Relaxed point defects in CaBi2B2O7 (Pnma)

Each is one defect in a periodic cell, named by the atoms that it adds and removes. Nearby atoms may have rearranged, and its site needn't be the most stable one. Unless it was free, the lattice is the bulk crystal's, which may come from another functional.

W in place of one Bi atom (B16Bi15Ca8O56W, charge +3), loosely relaxed in HSE06:
96
Lattice="-8.8565 0 5.4431 -8.8565 0 -5.4431 0 -12.4531 0" pbc="T T T"
O -8.041 -6.74 -4.178
O -9.743 -4.614 -3.963
O -7.875 -11.188 -3.91
O -9.905 -1.483 -3.945
Bi -11.784 -5.224 -3.17
O -5.588 -9.385 -3.062
Ca -11.654 -9.346 -3.055
Bi -11.91 -1.155 -3.064
B -8.621 -7.27 -2.973
O -9.956 -7.384 -2.791
O -7.799 -4.565 -2.804
O -7.833 -1.372 -2.826
B -8.555 -11.031 -2.721
B -9.156 -4.586 -2.692
B -9.188 -1.45 -2.747
O -9.908 -10.981 -2.614
O -12.265 -3.216 -2.587
Bi -5.691 -7.403 -2.469
Bi -5.784 -11.374 -2.33
Ca -6.083 -2.963 -2.35
O -7.784 -7.663 -1.97
O -7.802 -10.968 -1.564
O -9.91 -4.729 -1.599
O -9.926 -1.426 -1.608
O -12.208 -7.696 -1.358
O -12.238 -10.972 -1.304
O -3.418 -10.93 -1.267
O -3.48 -7.813 -1.304
O -5.191 -4.9 -1.22
O -5.375 -1.218 -1.071
O -14.423 -1.508 -1.019
O -14.913 -4.949 -0.728
Bi -10.265 -11.37 -0.445
Bi -10.275 -7.351 -0.402
Bi -1.467 -7.422 -0.393
Bi -1.457 -11.353 -0.345
O -5.604 -7.747 -0.309
O -7.483 -3.17 -0.255
Ca -10.795 -3.081 -0.319
O -14.343 -11.051 -0.245
O -5.51 -10.842 -0.207
O -14.294 -7.826 -0.241
B -12.943 -7.747 -0.167
Ca -1.617 -3.034 -0.23
B -12.985 -11.035 -0.126
B -4.16 -10.94 -0.082
O -9.839 -9.337 -0.055
B -4.24 -7.753 -0.13
B -4.528 -4.798 -0.045
O -3.16 -4.779 0.057
B -13.69 -1.458 0.113
B -4.703 -1.424 0.084
Ca -15.985 -9.426 0.217
Ca -7.316 -9.384 0.199
O -1.07 -9.364 0.242
O -12.593 -4.742 0.235
O -3.353 -1.571 0.212
O -12.332 -1.494 0.196
Bi -7.27 -5.168 0.274
B -13.925 -4.844 0.255
Bi -7.464 -1.161 0.346
O -16.642 -3.157 0.408
Bi -16.329 -0.813 0.485
W -16.472 -4.888 0.613
O -12.266 -11.13 1.025
O -12.189 -7.65 0.966
O -3.571 -7.617 1.032
O -3.456 -11.116 1.062
O -5.274 -4.793 1.127
O -5.454 -1.453 1.257
O -14.384 -1.315 1.322
O -14.644 -4.843 1.449
O -9.934 -1.609 1.415
O -7.867 -11.141 1.648
O -7.928 -7.64 1.583
Bi -11.854 -1.056 2.339
Ca -11.642 -9.402 2.391
O -7.603 -4.792 2.404
O -7.813 -1.764 2.44
O -5.494 -9.387 2.537
Bi -12.103 -5.064 2.547
O -9.974 -4.619 2.51
B -9.161 -1.655 2.582
B -8.6 -7.835 2.749
B -8.568 -11.051 2.813
O -12.408 -3.055 2.799
O -9.92 -10.946 2.932
O -9.956 -7.811 2.9
Ca -5.939 -3.148 2.894
Bi -5.839 -11.394 2.99
Bi -5.909 -7.422 3.039
B -8.77 -4.863 3.085
O -9.816 -1.495 3.758
O -7.83 -7.974 3.903
O -7.808 -11.103 3.986
O -8.714 -5.149 4.478

W in place of one Bi atom (B16Bi15Ca8O56W, charge +1), loosely relaxed in HSE06:
96
Lattice="-8.8565 0 5.4431 -8.8565 0 -5.4431 0 -12.4531 0" pbc="T T T"
O -9.162 -4.772 -4.419
O -9.84 -1.623 -3.952
O -7.973 -11.206 -3.848
O -7.907 -7.725 -3.734
Bi -11.82 -1.158 -3.057
Ca -11.725 -9.331 -3.006
B -8.943 -4.777 -3.045
Bi -12.015 -5.166 -2.866
O -7.716 -1.541 -2.94
O -5.521 -9.357 -2.843
O -7.579 -4.778 -2.826
B -9.074 -1.548 -2.793
B -8.63 -11.031 -2.659
B -8.636 -7.772 -2.599
O -9.985 -10.969 -2.525
O -9.994 -7.78 -2.504
Bi -5.941 -7.365 -2.39
O -12.285 -3.13 -2.441
Ca -5.905 -3.064 -2.362
Bi -5.835 -11.351 -2.296
O -9.916 -4.743 -2.124
O -9.749 -1.42 -1.627
O -7.861 -10.952 -1.508
O -7.91 -7.724 -1.408
O -12.316 -7.757 -1.254
O -3.49 -10.96 -1.207
O -12.331 -10.936 -1.238
O -3.438 -7.667 -1.212
O -14.251 -1.311 -1.09
O -5.29 -1.275 -1.099
O -5.102 -4.774 -1.001
O -14.614 -4.734 -0.818
Bi -10.355 -11.345 -0.353
Ca -10.51 -3.146 -0.351
Bi -1.498 -11.346 -0.337
Bi -10.332 -7.388 -0.316
Bi -1.436 -7.326 -0.31
O -7.58 -3.141 -0.262
Ca -1.524 -3.116 -0.317
O -16.57 -3.025 -0.317
O -14.443 -10.994 -0.193
O -14.411 -7.838 -0.177
O -5.562 -7.714 -0.179
B -13.083 -10.987 -0.063
O -5.581 -10.925 -0.143
B -13.055 -7.771 -0.076
B -4.224 -10.981 -0.019
B -4.205 -7.651 -0.049
O -12.303 -4.813 0.027
B -13.529 -1.435 0.048
B -13.628 -4.812 0.149
B -4.647 -1.459 0.08
O -9.967 -9.363 0.187
O -1.19 -9.349 0.193
B -4.484 -4.708 0.188
O -3.297 -1.585 0.23
O -12.176 -1.53 0.15
Ca -16.162 -9.382 0.286
Ca -7.301 -9.323 0.304
Bi -7.24 -5.133 0.315
Bi -7.422 -1.127 0.309
O -3.125 -4.689 0.423
Bi -16.207 -0.862 0.422
W -16.074 -4.474 0.623
O -12.383 -11.096 1.095
O -3.533 -11.125 1.133
O -12.345 -7.644 1.074
O -3.518 -7.531 1.12
O -5.425 -1.479 1.232
O -14.253 -1.404 1.247
O -9.872 -4.775 1.267
O -5.299 -4.728 1.334
O -14.267 -4.872 1.394
O -9.843 -1.563 1.414
O -7.956 -11.097 1.661
O -7.971 -7.55 1.653
Bi -11.812 -1.117 2.328
Bi -11.785 -5.162 2.382
B -9.131 -4.699 2.449
O -7.778 -4.605 2.375
Ca -11.755 -9.335 2.501
O -5.621 -9.337 2.548
O -7.748 -1.517 2.473
B -9.104 -1.504 2.595
B -8.649 -11.005 2.824
B -8.678 -7.726 2.799
O -12.211 -3.132 2.752
O -10.005 -10.919 2.95
O -10.031 -7.707 2.926
Bi -5.913 -11.359 3.037
Ca -6.058 -3.04 2.985
Bi -5.988 -7.379 3.143
O -9.877 -4.768 3.59
O -9.806 -1.375 3.747
O -7.9 -11.049 4.001
O -7.937 -7.867 3.973

W in place of one Bi atom (B16Bi15Ca8O56W, charge -1), relaxed in HSE06:
96
Lattice="-8.8565 0 5.4431 -8.8565 0 -5.4431 0 -12.4531 0" pbc="T T T"
O -9.421 -4.663 -4.191
O -7.968 -7.602 -3.784
O -9.763 -1.5 -3.81
O -8.001 -10.971 -3.75
Ca -11.806 -9.35 -2.995
Bi -11.78 -1.085 -3.033
O -5.586 -9.335 -2.863
Bi -11.982 -5.142 -2.887
B -8.995 -4.663 -2.869
O -7.617 -4.539 -2.764
O -7.671 -1.344 -2.672
B -8.701 -10.914 -2.598
B -8.679 -7.728 -2.64
O -12.128 -3.095 -2.582
B -9.034 -1.383 -2.624
O -10.06 -10.924 -2.481
O -10.033 -7.791 -2.522
Bi -5.976 -7.335 -2.453
Bi -6.004 -11.357 -2.417
Ca -5.797 -3.033 -2.445
O -9.846 -4.79 -1.836
O -7.931 -7.728 -1.461
O -9.761 -1.281 -1.485
O -7.952 -10.925 -1.423
O -13.842 -4.969 -1.4
O -12.341 -7.726 -1.259
O -12.368 -10.978 -1.215
O -3.456 -10.967 -1.228
O -3.491 -7.682 -1.247
O -5.198 -4.812 -1.121
O -5.216 -1.324 -1.082
O -14.163 -1.559 -0.982
Bi -10.372 -11.367 -0.311
Bi -1.466 -11.348 -0.337
Bi -10.346 -7.378 -0.334
Bi -1.5 -7.306 -0.332
Ca -1.624 -3.164 -0.343
O -14.468 -10.903 -0.161
O -5.589 -10.94 -0.223
O -14.452 -7.79 -0.207
O -5.618 -7.707 -0.235
Ca -10.359 -3.119 -0.247
B -4.235 -10.996 -0.076
B -13.099 -7.725 -0.09
B -4.261 -7.682 -0.088
B -13.452 -4.75 -0.11
O -7.673 -3.125 -0.101
B -13.115 -10.971 -0.038
B -4.531 -4.76 0.057
B -13.432 -1.495 0.145
B -4.571 -1.456 0.094
O -10.058 -9.355 0.194
O -1.188 -9.331 0.155
Bi -7.291 -5.155 0.223
O -12.11 -4.705 0.169
O -3.189 -4.746 0.243
O -12.058 -1.5 0.203
O -3.213 -1.522 0.248
Ca -7.286 -9.364 0.286
Ca -16.218 -9.32 0.265
Bi -7.358 -1.099 0.35
Bi -16.24 -1.504 0.527
W -16.332 -4.232 0.621
O -14.321 -4.568 0.95
O -12.422 -11.09 1.121
O -3.564 -11.126 1.1
O -12.406 -7.608 1.072
O -3.586 -7.602 1.086
O -5.323 -4.773 1.21
O -5.348 -1.489 1.245
O -9.831 -4.835 1.321
O -14.06 -1.374 1.384
O -9.763 -1.537 1.516
O -7.985 -11.121 1.633
O -8.03 -7.677 1.631
Bi -11.79 -5.131 2.337
O -7.721 -4.892 2.342
Bi -11.784 -1.076 2.366
Ca -11.798 -9.344 2.492
B -9.075 -4.864 2.489
O -7.644 -1.493 2.511
O -5.63 -9.365 2.584
B -9.002 -1.505 2.683
B -8.68 -10.979 2.786
B -8.715 -7.757 2.793
O -10.037 -10.966 2.914
O -10.069 -7.768 2.93
O -12.082 -3.109 2.882
Ca -5.953 -3.142 2.901
Bi -5.964 -11.363 3.145
Bi -6.012 -7.336 3.103
O -9.834 -4.914 3.626
O -9.657 -1.426 3.862
O -7.946 -10.905 3.967
O -7.97 -7.76 3.973
O -7.62 -3.62 4.449

Ru in place of one B atom (B15Bi16Ca8O56Ru, charge +2, atomic moments summing to 2.8 μB), loosely relaxed in r2SCAN+rVV10:
96
Lattice="-8.8565 0 5.4431 -8.8565 0 -5.4431 0 -12.4531 0" pbc="T T T"
O -7.937 -11.085 -4.182
O -9.778 -4.851 -3.986
O -9.762 -1.469 -3.972
O -7.942 -8.121 -3.692
Ru -9.027 -9.953 -3.275
Bi -11.796 -5.12 -3.045
Bi -11.763 -1.072 -3.041
Ca -12.082 -9.366 -2.87
O -5.395 -9.343 -2.936
O -7.67 -4.739 -2.927
O -7.643 -1.416 -2.913
B -9.031 -4.816 -2.8
B -9.008 -1.408 -2.793
O -10.33 -11.076 -2.672
O -12.097 -3.104 -2.589
B -8.562 -7.766 -2.504
Bi -6.079 -11.268 -2.412
O -9.9 -8.13 -2.39
Ca -5.975 -3.116 -2.44
Bi -5.757 -7.31 -2.348
O -7.975 -10.342 -1.709
O -9.732 -4.928 -1.635
O -9.703 -1.315 -1.621
O -7.843 -7.359 -1.433
O -12.362 -11.044 -1.228
O -3.56 -10.995 -1.157
O -3.463 -7.744 -1.177
O -12.323 -7.644 -1.229
O -14.141 -1.395 -1.15
O -5.248 -1.319 -1.156
O -5.289 -4.957 -1.127
O -14.129 -4.829 -1.11
Bi -1.572 -11.595 -0.421
Bi -10.331 -11.381 -0.33
O -5.761 -10.92 -0.256
Bi -1.472 -7.353 -0.277
Ca -10.331 -3.119 -0.265
Ca -1.508 -3.126 -0.279
O -5.588 -7.793 -0.175
Bi -10.368 -7.329 -0.198
O -16.608 -3.121 -0.196
O -7.677 -3.113 -0.216
O -14.435 -11.159 -0.143
Ca -15.839 -9.346 -0.052
O -14.418 -7.532 -0.137
B -13.078 -11.137 -0.045
B -4.399 -10.99 -0.03
B -4.231 -7.734 -0.003
B -13.061 -7.593 -0.046
B -4.594 -4.805 0.043
B -13.45 -1.537 0.013
B -4.564 -1.421 0.015
B -13.433 -4.713 0.063
O -12.086 -1.553 0.149
O -3.233 -4.759 0.169
O -12.071 -4.717 0.199
O -3.195 -1.396 0.16
O -10.061 -9.361 0.263
Ca -7.395 -9.275 0.303
Bi -16.181 -5.091 0.314
Bi -7.379 -5.135 0.323
Bi -16.19 -1.105 0.302
Bi -7.34 -1.103 0.298
O -1.194 -9.48 0.465
O -12.326 -11.237 1.096
O -12.334 -7.565 1.116
O -3.873 -11.097 1.21
O -3.575 -7.6 1.174
O -5.352 -4.761 1.218
O -14.191 -4.665 1.237
O -14.187 -1.58 1.202
O -5.335 -1.492 1.185
O -9.759 -4.747 1.519
O -9.809 -1.451 1.497
O -8.049 -11.084 1.583
O -8.025 -7.568 1.685
Bi -11.872 -1.103 2.335
Bi -11.783 -5.109 2.415
Ca -11.792 -9.416 2.47
O -7.667 -1.474 2.493
O -7.643 -4.776 2.573
B -9.006 -4.825 2.699
B -9.032 -1.411 2.654
B -8.702 -10.992 2.774
O -10.074 -10.988 2.939
O -5.665 -9.311 2.892
B -8.672 -7.73 2.868
Ca -5.933 -3.114 2.91
Bi -5.928 -11.445 3.008
O -10.019 -7.907 3.039
O -12.051 -3.116 2.973
Bi -5.935 -7.182 3.066
O -7.937 -10.982 3.934
O -9.706 -5.002 3.863
O -9.669 -1.27 3.861
O -7.906 -7.646 4.036

Ru in place of one B atom (B15Bi16Ca8O56Ru, charge +2, atomic moments summing to 2.8 μB), relaxed in HSE06:
96
Lattice="-8.8565 0 5.4431 -8.8565 0 -5.4431 0 -12.4531 0" pbc="T T T"
O -7.904 -11.06 -4.171
O -9.837 -4.844 -3.998
O -9.809 -1.479 -3.976
O -7.889 -8.139 -3.689
Ru -8.975 -9.941 -3.27
Bi -11.827 -5.102 -3.063
Bi -11.792 -1.098 -3.058
Ca -12.054 -9.384 -2.897
O -5.352 -9.337 -2.913
O -7.735 -4.706 -2.948
O -7.702 -1.446 -2.917
B -9.088 -4.799 -2.82
B -9.06 -1.428 -2.799
O -10.269 -11.05 -2.671
O -12.113 -3.106 -2.573
B -8.5 -7.769 -2.509
Bi -6.052 -11.234 -2.39
O -9.829 -8.139 -2.388
Ca -6.025 -3.118 -2.424
Bi -5.708 -7.313 -2.323
O -7.924 -10.306 -1.715
O -9.787 -4.919 -1.661
O -9.759 -1.332 -1.638
O -7.782 -7.343 -1.452
O -12.307 -11.051 -1.246
O -3.523 -11.006 -1.188
O -12.26 -7.657 -1.249
O -3.408 -7.746 -1.187
O -5.349 -4.942 -1.101
O -14.194 -4.824 -1.085
O -14.205 -1.394 -1.121
O -5.311 -1.352 -1.113
Bi -1.564 -11.565 -0.418
Bi -10.304 -11.37 -0.346
O -5.704 -10.904 -0.259
Bi -1.437 -7.388 -0.276
Ca -10.394 -3.122 -0.291
Ca -1.561 -3.126 -0.301
O -14.37 -11.124 -0.154
O -5.525 -7.802 -0.18
O -14.347 -7.562 -0.16
Bi -10.334 -7.349 -0.225
O -16.632 -3.119 -0.189
O -7.712 -3.111 -0.191
B -13.018 -11.123 -0.065
B -4.346 -10.994 -0.054
B -12.996 -7.609 -0.071
Ca -15.784 -9.339 -0.028
B -4.172 -7.741 -0.018
B -13.512 -1.535 0.035
B -4.622 -1.454 0.048
B -4.654 -4.783 0.062
B -13.493 -4.713 0.079
O -10.024 -9.363 0.232
O -12.137 -4.706 0.208
O -3.3 -4.723 0.186
O -12.154 -1.564 0.168
O -3.26 -1.456 0.185
Ca -7.348 -9.284 0.319
Bi -16.213 -5.077 0.326
Bi -7.41 -5.114 0.344
Bi -16.226 -1.126 0.332
Bi -7.363 -1.119 0.312
O -1.157 -9.488 0.472
O -12.255 -11.214 1.063
O -12.265 -7.579 1.082
O -3.507 -7.617 1.149
O -3.789 -11.102 1.163
O -14.247 -4.673 1.249
O -5.41 -4.741 1.232
O -14.245 -1.571 1.219
O -5.391 -1.501 1.215
O -9.814 -4.755 1.502
O -9.864 -1.446 1.488
O -7.996 -11.063 1.62
O -7.968 -7.587 1.706
Bi -11.896 -1.121 2.328
Bi -11.808 -5.095 2.393
Ca -11.738 -9.413 2.451
O -7.732 -1.491 2.484
O -7.709 -4.741 2.557
B -9.09 -1.413 2.641
B -9.065 -4.811 2.68
B -8.648 -10.977 2.805
O -5.62 -9.321 2.871
B -8.617 -7.743 2.884
O -12.075 -3.119 2.943
Ca -5.996 -3.108 2.947
Bi -5.913 -11.437 3.035
O -10.011 -10.95 2.975
O -9.955 -7.929 3.058
Bi -5.904 -7.212 3.078
O -9.765 -4.983 3.835
O -9.736 -1.271 3.837
O -7.876 -10.985 3.956
O -7.847 -7.655 4.043

Ru in place of one B atom (B15Bi16Ca8O56Ru, charge +1, atomic moments summing to 1.9 μB), loosely relaxed in HSE06:
96
Lattice="-8.8565 0 5.4431 -8.8565 0 -5.4431 0 -12.4531 0" pbc="T T T"
O -7.816 -11.023 -4.114
O -9.815 -4.801 -3.997
O -9.808 -1.482 -3.971
O -7.903 -8.017 -3.729
Ru -8.96 -9.907 -3.266
Bi -11.804 -5.092 -3.068
Bi -11.792 -1.081 -3.061
Ca -12.051 -9.406 -2.859
O -5.448 -9.339 -2.88
O -7.709 -4.718 -2.942
O -7.691 -1.457 -2.932
B -9.065 -4.784 -2.821
B -9.048 -1.433 -2.805
O -10.314 -11.042 -2.67
O -12.099 -3.102 -2.571
B -8.523 -7.777 -2.527
Ca -5.98 -3.106 -2.45
Bi -6.124 -11.266 -2.373
O -9.868 -8.103 -2.42
Bi -5.758 -7.325 -2.328
O -9.766 -4.902 -1.665
O -8.029 -10.466 -1.592
O -9.736 -1.333 -1.637
O -7.806 -7.428 -1.43
O -12.281 -7.649 -1.254
O -3.515 -10.977 -1.157
O -3.42 -7.772 -1.197
O -12.261 -11.045 -1.139
O -5.336 -4.907 -1.098
O -14.176 -4.839 -1.098
O -14.185 -1.398 -1.127
O -5.312 -1.366 -1.098
Bi -10.137 -11.364 -0.507
Bi -1.566 -11.508 -0.379
Bi -1.449 -7.418 -0.278
Ca -10.379 -3.119 -0.285
Ca -1.552 -3.104 -0.299
O -14.396 -11.116 -0.219
O -5.698 -10.909 -0.222
O -5.532 -7.779 -0.172
O -14.368 -7.568 -0.173
Bi -10.339 -7.367 -0.237
O -16.598 -3.116 -0.183
O -7.711 -3.112 -0.184
B -13.015 -7.615 -0.076
B -13.04 -11.144 -0.005
B -4.344 -10.992 -0.031
Ca -15.819 -9.334 -0.022
B -4.177 -7.754 -0.025
B -13.498 -1.534 0.035
B -4.641 -4.77 0.064
B -13.481 -4.723 0.068
B -4.618 -1.468 0.058
O -10.057 -9.364 0.233
O -12.127 -4.711 0.199
O -3.286 -4.716 0.184
O -12.141 -1.58 0.169
O -3.258 -1.468 0.194
Ca -7.339 -9.292 0.309
Bi -16.209 -5.08 0.326
Bi -7.39 -5.113 0.331
Bi -16.216 -1.104 0.317
Bi -7.353 -1.12 0.327
O -1.128 -9.481 0.399
O -12.295 -7.595 1.08
O -3.504 -7.648 1.141
O -12.458 -11.269 1.205
O -3.774 -11.122 1.184
O -14.238 -4.68 1.236
O -5.394 -4.746 1.237
O -14.239 -1.552 1.212
O -5.38 -1.514 1.229
O -9.806 -4.745 1.483
O -9.833 -1.481 1.494
O -8.02 -11.064 1.616
O -7.979 -7.574 1.681
Bi -11.857 -1.067 2.303
Ca -11.766 -9.453 2.426
Bi -11.8 -5.072 2.395
O -7.7 -4.73 2.539
O -7.706 -1.501 2.493
B -9.057 -4.783 2.66
B -9.067 -1.438 2.653
B -8.668 -10.982 2.802
O -5.622 -9.321 2.833
B -8.628 -7.731 2.859
O -12.102 -3.099 2.907
Bi -5.918 -11.429 3.038
O -10.027 -10.954 2.992
O -9.966 -7.911 3.032
Ca -5.976 -3.115 2.951
Bi -5.905 -7.221 3.062
O -9.757 -4.929 3.816
O -9.706 -1.293 3.844
O -7.886 -10.988 3.949
O -7.857 -7.651 4.017

Ru in place of one B atom (B15Bi16Ca8O56Ru, atomic moments summing to 0.9 μB), loosely relaxed in HSE06:
96
Lattice="-8.8565 0 5.4431 -8.8565 0 -5.4431 0 -12.4531 0" pbc="T T T"
O -7.718 -11.1 -4.03
O -9.813 -4.773 -3.995
O -9.799 -1.493 -3.972
O -7.918 -7.962 -3.711
Ru -8.94 -9.856 -3.229
Bi -11.798 -5.079 -3.063
Bi -11.775 -1.057 -3.047
Ca -11.993 -9.411 -2.873
O -5.473 -9.35 -2.856
O -7.707 -4.717 -2.942
O -7.69 -1.482 -2.926
B -9.063 -4.768 -2.818
B -9.046 -1.452 -2.803
O -10.276 -11.09 -2.711
O -12.101 -3.095 -2.563
B -8.551 -7.778 -2.5
Ca -5.964 -3.104 -2.477
Bi -6.166 -11.301 -2.405
O -9.916 -8.012 -2.417
Bi -5.792 -7.353 -2.343
O -9.762 -4.882 -1.662
O -9.734 -1.355 -1.637
O -8.024 -10.498 -1.523
O -7.823 -7.459 -1.394
O -12.231 -11.036 -1.161
O -3.498 -10.95 -1.162
O -3.422 -7.766 -1.213
O -12.318 -7.676 -1.248
O -5.342 -4.878 -1.09
O -14.173 -4.846 -1.098
O -14.184 -1.363 -1.128
O -5.326 -1.432 -1.064
Bi -10.072 -11.349 -0.562
Bi -1.562 -11.451 -0.331
O -14.376 -11.047 -0.279
Bi -1.452 -7.41 -0.304
Ca -10.383 -3.113 -0.274
Ca -1.549 -3.087 -0.29
O -5.674 -10.931 -0.166
O -5.527 -7.758 -0.173
O -14.41 -7.639 -0.185
Bi -10.36 -7.372 -0.24
O -16.57 -3.102 -0.175
O -7.732 -3.112 -0.162
B -13.056 -7.656 -0.072
B -13.022 -11.117 -0.038
B -4.324 -10.994 -0.035
Ca -15.925 -9.385 0.03
B -4.172 -7.744 -0.039
B -13.508 -1.502 0.037
B -13.48 -4.73 0.067
B -4.644 -4.748 0.069
B -4.621 -1.497 0.086
O -10.085 -9.361 0.223
O -12.125 -4.716 0.199
O -3.289 -4.699 0.189
O -12.153 -1.58 0.174
O -3.263 -1.491 0.215
O -1.079 -9.437 0.327
Ca -7.285 -9.304 0.321
Bi -16.221 -5.072 0.323
Bi -7.384 -5.113 0.334
Bi -16.24 -1.051 0.337
Bi -7.342 -1.119 0.327
O -12.351 -7.61 1.088
O -3.485 -7.647 1.122
O -12.486 -11.267 1.19
O -3.689 -11.132 1.158
O -14.24 -4.688 1.231
O -5.393 -4.726 1.244
O -14.254 -1.502 1.212
O -5.379 -1.51 1.259
O -9.807 -4.728 1.486
O -9.838 -1.474 1.485
O -8.031 -11.073 1.606
O -7.98 -7.566 1.66
Bi -11.851 -1.033 2.29
Ca -11.775 -9.468 2.416
Bi -11.801 -5.066 2.398
O -7.7 -4.722 2.542
O -7.709 -1.515 2.486
B -9.07 -1.449 2.645
O -5.609 -9.323 2.7
B -9.057 -4.762 2.66
B -8.671 -10.993 2.796
B -8.642 -7.726 2.83
O -12.124 -3.085 2.878
Bi -5.905 -11.417 3.015
O -10.023 -10.946 3.001
O -9.986 -7.867 2.992
Ca -5.981 -3.102 2.979
Bi -5.911 -7.255 3.066
O -9.757 -4.893 3.817
O -9.707 -1.317 3.833
O -7.867 -11.006 3.931
O -7.872 -7.688 3.992

Ru in place of one B atom (B15Bi16Ca8O56Ru, charge -1), loosely relaxed in HSE06:
96
Lattice="-8.8565 0 5.4431 -8.8565 0 -5.4431 0 -12.4531 0" pbc="T T T"
O -7.768 -11.218 -4.041
O -9.804 -4.764 -3.987
O -9.785 -1.53 -3.967
O -7.897 -7.876 -3.719
Ru -8.964 -9.788 -3.238
Bi -11.79 -5.077 -3.056
Bi -11.742 -1.023 -3.034
Ca -11.918 -9.438 -2.892
O -5.525 -9.363 -2.904
O -7.699 -4.717 -2.933
O -7.683 -1.516 -2.911
B -9.055 -4.763 -2.81
B -9.037 -1.493 -2.795
O -10.278 -11.21 -2.748
O -12.096 -3.091 -2.56
O -9.959 -7.943 -2.458
B -8.576 -7.8 -2.515
Ca -5.944 -3.101 -2.495
Bi -6.249 -11.311 -2.443
Bi -5.864 -7.373 -2.377
O -9.757 -4.867 -1.655
O -9.729 -1.41 -1.632
O -8.028 -10.479 -1.508
O -7.86 -7.492 -1.379
O -12.229 -11.031 -1.158
O -3.496 -10.936 -1.173
O -3.427 -7.772 -1.227
O -12.327 -7.698 -1.246
O -5.338 -4.853 -1.077
O -14.166 -4.847 -1.098
O -5.315 -1.454 -1.052
O -14.166 -1.344 -1.135
Bi -10.017 -11.358 -0.639
Bi -1.571 -11.417 -0.279
O -14.368 -11.031 -0.271
Bi -10.346 -7.379 -0.273
Bi -1.481 -7.381 -0.297
Ca -10.385 -3.116 -0.252
Ca -1.536 -3.085 -0.275
O -5.672 -10.943 -0.158
O -5.539 -7.773 -0.196
O -14.415 -7.675 -0.175
O -16.559 -3.1 -0.161
B -4.326 -10.998 -0.051
B -4.186 -7.754 -0.058
B -13.058 -7.683 -0.067
O -7.732 -3.119 -0.137
B -13.013 -11.112 -0.035
B -13.511 -1.481 0.039
Ca -15.946 -9.425 0.127
B -13.479 -4.737 0.068
B -4.637 -4.735 0.079
B -4.61 -1.502 0.099
O -10.084 -9.364 0.189
O -12.124 -4.725 0.2
O -3.281 -4.69 0.196
O -12.155 -1.583 0.184
O -3.253 -1.488 0.226
O -1.106 -9.398 0.315
Ca -7.283 -9.309 0.32
Bi -16.234 -5.066 0.332
Bi -7.372 -5.122 0.335
Bi -7.33 -1.125 0.337
Bi -16.264 -0.994 0.375
O -3.665 -11.146 1.134
O -3.505 -7.655 1.108
O -12.354 -7.623 1.09
O -12.483 -11.274 1.196
O -14.237 -4.697 1.232
O -14.256 -1.462 1.214
O -5.384 -4.721 1.257
O -5.375 -1.51 1.268
O -9.809 -4.728 1.489
O -9.839 -1.474 1.493
O -8.017 -11.076 1.631
O -7.971 -7.57 1.67
Bi -11.854 -1.013 2.286
Ca -11.775 -9.471 2.417
Bi -11.805 -5.073 2.401
O -7.7 -4.714 2.545
O -7.708 -1.519 2.488
O -5.585 -9.34 2.659
B -9.056 -4.753 2.661
B -9.069 -1.452 2.65
B -8.662 -10.991 2.819
B -8.635 -7.733 2.839
O -12.137 -3.085 2.857
Bi -5.892 -11.414 3.03
O -10.011 -10.928 3.025
O -9.983 -7.844 2.991
Ca -5.978 -3.086 2.997
Bi -5.89 -7.303 3.081
O -9.754 -4.875 3.82
O -9.702 -1.325 3.839
O -7.856 -11.009 3.953
O -7.864 -7.729 3.999
